Relaxed structures: Fm-3m NaI(100) on I-42d AgGaTe2(110)

8 cells of NaI(100) on 3 of AgGaTe2(110), with [01-1] along [1-10]; the film is strained by +0.3% and −1.0% in the plane and +0.4% along its normal. The learned potential PET-MAD placed the film on the substrate, for up to three pairs of terminations. DFT then relaxed up to 6 Å on each side of the interface, with the rest of the substrate held and the rest of the film rigid, and the same atoms of each slab alone.

The interface (30 Ag, 30 Ga, 48 I, 48 Na and 60 Te atoms), relaxed in r2SCAN+rVV10:
216
Lattice="5.319 7.1821 0 -17.2063 7.1821 0 0 0 53.76" pbc="T T F"
Te -8.67 6.201 6.879
Te -1.161 6.201 6.879
Te -10.859 13.383 6.879
Te -3.732 2.854 7.489
Te -13.43 10.036 7.489
Te -5.922 10.036 7.489
Ga -8.952 3.987 8.026
Ga -1.444 3.987 8.026
Ga -11.142 11.169 8.026
Ag -14.039 7.337 8.102
Ag -6.53 7.337 8.102
Ag 0.978 7.337 8.102
Ag -9.468 6.928 9.433
Ag -1.96 6.928 9.433
Ag -11.657 14.11 9.433
Te 0.125 2.63 9.6
Te -9.573 9.812 9.6
Te -2.065 9.812 9.6
Ga -4.929 3.597 9.692
Ga 2.579 3.597 9.692
Ga -7.119 10.779 9.692
Te -12.216 6.217 9.8
Te -4.708 6.217 9.8
Te 2.801 6.217 9.8
Te -3.684 2.63 11.824
Te -13.382 9.812 11.824
Te -5.873 9.812 11.824
Ag -8.603 3.591 11.903
Ag -1.095 3.591 11.903
Ga -13.452 7.182 11.903
Ga -5.944 7.182 11.903
Ga 1.565 7.182 11.903
Ag -10.793 10.773 11.903
Te -8.439 6.348 11.982
Te -0.93 6.348 11.982
Te -10.628 13.53 11.982
Ga 0 0 14.137
Ag -4.849 3.591 14.137
Ag 2.659 3.591 14.137
Te -12.193 6.348 14.058
Te -4.684 6.348 14.058
Te 2.824 6.348 14.058
Ga -9.698 7.182 14.137
Ga -2.189 7.182 14.137
Ag -7.038 10.773 14.137
Te 0.07 2.63 14.216
Te -9.628 9.812 14.216
Te -2.119 9.812 14.216
Te -8.533 6.221 16.292
Te -1.024 6.221 16.292
Te -10.722 13.403 16.292
Ga -8.603 3.591 16.372
Ga -1.095 3.591 16.372
Ag -13.452 7.182 16.372
Ag -5.944 7.182 16.372
Ag 1.565 7.182 16.372
Ga -10.793 10.773 16.372
Te -3.59 2.757 16.451
Te -13.287 9.939 16.451
Te -5.779 9.939 16.451
Te 0.165 2.757 18.527
Te -9.533 9.939 18.527
Te -2.025 9.939 18.527
Ag 0 0 18.606
Ga -4.849 3.591 18.606
Ga 2.659 3.591 18.606
Ag -9.698 7.182 18.606
Ag -2.189 7.182 18.606
Ga -7.038 10.773 18.606
Te -12.287 6.221 18.685
Te -4.779 6.221 18.685
Te 2.73 6.221 18.685
Te -3.684 2.63 20.761
Ag -8.603 3.591 20.84
Ag -1.095 3.591 20.84
Ga -13.452 7.182 20.84
Ga -5.944 7.182 20.84
Ga 1.565 7.182 20.84
Te -13.382 9.812 20.761
Te -5.873 9.812 20.761
Ag -10.793 10.773 20.84
Te -8.439 6.348 20.919
Te -0.93 6.348 20.919
Te -10.628 13.53 20.919
Te -12.157 6.321 22.971
Te -4.673 6.344 23.008
Te 2.83 6.353 23.004
Ag -4.888 3.579 23.07
Ag 2.621 3.592 23.058
Ga -9.674 7.191 23.087
Ga -2.181 7.194 23.061
Ag -7.038 10.738 23.117
Ga -11.878 14.35 23.067
Te 0.036 2.618 23.163
Te -9.647 9.817 23.169
Te -2.17 9.819 23.183
Te -8.499 6.222 25.232
Te -0.942 6.21 25.171
Te -10.663 13.408 25.184
Ga -1.165 3.586 25.303
Ag -13.336 7.072 25.323
Te -13.295 9.875 25.348
Ga -10.816 10.786 25.333
Ga -3.406 10.784 25.317
Te -3.641 2.648 25.387
Ag -5.82 7.066 25.432
Ag 1.762 6.991 25.491
Te -5.86 9.875 25.475
Ga -5.204 4.014 26.928
Ga 2.367 4.015 26.921
Ag -2.616 7.419 26.923
Ag -0.432 0.23 26.974
Ag -10.023 7.241 27.276
Ga -7.217 11.022 27.429
Te 0.074 2.898 27.517
Te -9.639 9.98 27.524
Te -2.159 10.072 27.529
Te -12.515 6.346 27.806
Te -4.861 6.292 27.888
Te 2.663 6.273 27.982
I -6.439 10.125 29.995
I -9.225 6.739 30.619
Na -8.645 3.616 30.7
I -13.037 9.519 30.697
Na -9.93 9.929 30.741
Na -6.066 6.995 30.816
I -10.323 13.06 30.823
Na -12.495 6.41 30.877
I -2.022 1.44 30.964
Na 1.084 1.805 30.97
I -5.555 3.902 31.038
Na -2.481 4.549 31
Na 3.755 5.452 30.979
I -2.907 7.667 30.98
Na 0.225 7.986 31.041
I 0.601 4.917 31.11
Na -9.275 6.744 33.933
I -12.419 6.27 34.007
I -6.159 7.231 34.016
Na -12.94 9.458 33.964
I -9.746 9.876 33.955
I -3.543 10.807 33.996
Na -10.288 13.033 34.004
Na -2.018 1.377 34.1
I 1.152 1.785 34.142
Na -5.665 4.034 34.129
I 3.799 5.395 34.136
Na -2.976 7.652 34.094
I -2.531 4.515 34.179
Na 0.627 4.937 34.166
I 0.16 8.086 34.192
Na -6.632 10.329 34.155
I -2.02 1.359 37.297
Na 1.128 1.808 37.297
I -5.657 4.052 37.297
Na -2.509 4.501 37.297
I 0.639 4.95 37.297
Na 3.787 5.399 37.297
Na -12.442 6.296 37.297
I -9.294 6.745 37.297
Na -6.146 7.194 37.297
I -2.998 7.643 37.297
Na 0.151 8.092 37.297
I -12.93 9.438 37.297
Na -9.782 9.887 37.297
I -6.634 10.336 37.297
Na -3.486 10.785 37.297
I -10.271 13.03 37.297
Na -2.02 1.359 40.5
I 1.128 1.808 40.5
Na -5.657 4.052 40.5
I -2.509 4.501 40.5
Na 0.639 4.95 40.5
I 3.787 5.399 40.5
I -12.442 6.296 40.5
Na -9.294 6.745 40.5
I -6.146 7.194 40.5
Na -2.998 7.643 40.5
I 0.151 8.092 40.5
Na -12.93 9.438 40.5
I -9.782 9.887 40.5
Na -6.634 10.336 40.5
I -3.486 10.785 40.5
Na -10.271 13.03 40.5
I -2.016 1.362 43.662
Na 1.14 1.815 43.727
I -5.653 4.056 43.662
Na -2.497 4.508 43.727
I 0.643 4.953 43.662
Na 3.8 5.406 43.727
Na -12.429 6.304 43.727
I -9.29 6.749 43.662
Na -6.133 7.202 43.727
I -2.994 7.647 43.662
Na 0.163 8.1 43.727
I -12.927 9.442 43.662
Na -9.77 9.895 43.727
I -6.63 10.34 43.662
Na -3.474 10.793 43.727
I -10.267 13.033 43.662
Na -2.013 1.362 46.766
Na -5.649 4.056 46.766
Na 0.647 4.953 46.766
Na -9.286 6.749 46.766
Na -2.99 7.647 46.766
Na -12.923 9.442 46.766
Na -6.627 10.34 46.766
Na -10.263 13.033 46.766
I 1.134 1.81 46.942
I -2.502 4.503 46.942
I 3.794 5.401 46.942
I -12.435 6.299 46.942
I -6.139 7.196 46.942
I 0.157 8.094 46.942
I -9.776 9.89 46.942
I -3.479 10.787 46.942

The strained slab of Fm-3m NaI(100) alone (48 I and 48 Na atoms), relaxed in r2SCAN+rVV10:
96
Lattice="5.319 7.1821 0 -17.2063 7.1821 0 0 0 30.24" pbc="T T F"
I -2.027 1.373 7.083
I -5.666 4.058 7.083
I 0.632 4.962 7.085
I -9.3 6.752 7.085
I -3.009 7.651 7.083
I -12.937 9.447 7.087
I -6.641 10.347 7.08
I -10.28 13.038 7.078
Na 1.124 1.82 7.258
Na -2.518 4.509 7.259
Na 3.775 5.42 7.256
Na -12.449 6.312 7.254
Na -6.153 7.203 7.254
Na 0.137 8.097 7.255
Na -9.791 9.898 7.257
Na -3.492 10.802 7.253
Na -2.028 1.359 10.284
Na -5.672 4.053 10.291
Na 0.63 4.952 10.286
Na -9.302 6.75 10.287
Na -3.004 7.643 10.292
Na -12.935 9.447 10.283
Na -6.638 10.342 10.275
Na -10.278 13.036 10.283
I 1.12 1.812 10.358
I -2.516 4.506 10.358
I 3.778 5.407 10.355
I -12.45 6.304 10.356
I -6.153 7.197 10.356
I 0.14 8.099 10.355
I -9.787 9.896 10.357
I -3.505 10.79 10.359
I -2.03 1.361 13.517
Na 1.118 1.81 13.517
I -5.667 4.055 13.517
Na -2.519 4.504 13.517
I 0.629 4.952 13.517
Na 3.778 5.401 13.517
Na -12.451 6.299 13.517
I -9.303 6.748 13.517
Na -6.155 7.197 13.517
I -3.007 7.646 13.517
Na 0.141 8.095 13.517
I -12.94 9.441 13.517
Na -9.792 9.89 13.517
I -6.644 10.339 13.517
Na -3.496 10.788 13.517
I -10.281 13.032 13.517
Na -2.03 1.361 16.72
I 1.118 1.81 16.72
Na -5.667 4.055 16.72
I -2.519 4.504 16.72
Na 0.629 4.952 16.72
I 3.778 5.401 16.72
I -12.451 6.299 16.72
Na -9.303 6.748 16.72
I -6.155 7.197 16.72
Na -3.007 7.646 16.72
I 0.141 8.095 16.72
Na -12.94 9.441 16.72
I -9.792 9.89 16.72
Na -6.644 10.339 16.72
I -3.496 10.788 16.72
Na -10.281 13.032 16.72
I -2.026 1.365 19.882
Na 1.131 1.818 19.947
I -5.663 4.058 19.882
Na -2.506 4.511 19.947
I 0.633 4.956 19.882
Na 3.79 5.409 19.947
Na -12.439 6.307 19.947
I -9.3 6.752 19.882
Na -6.143 7.205 19.947
I -3.003 7.649 19.882
Na 0.153 8.102 19.947
I -12.936 9.445 19.882
Na -9.78 9.898 19.947
I -6.64 10.343 19.882
Na -3.483 10.796 19.947
I -10.277 13.036 19.882
Na -2.022 1.365 22.985
Na -5.659 4.058 22.985
Na 0.637 4.956 22.985
Na -9.296 6.752 22.985
Na -3 7.649 22.985
Na -12.932 9.445 22.985
Na -6.636 10.343 22.985
Na -10.273 13.036 22.985
I 1.125 1.813 23.162
I -2.512 4.506 23.162
I 3.784 5.404 23.162
I -12.445 6.301 23.162
I -6.149 7.199 23.162
I 0.147 8.097 23.162
I -9.785 9.893 23.162
I -3.489 10.79 23.162
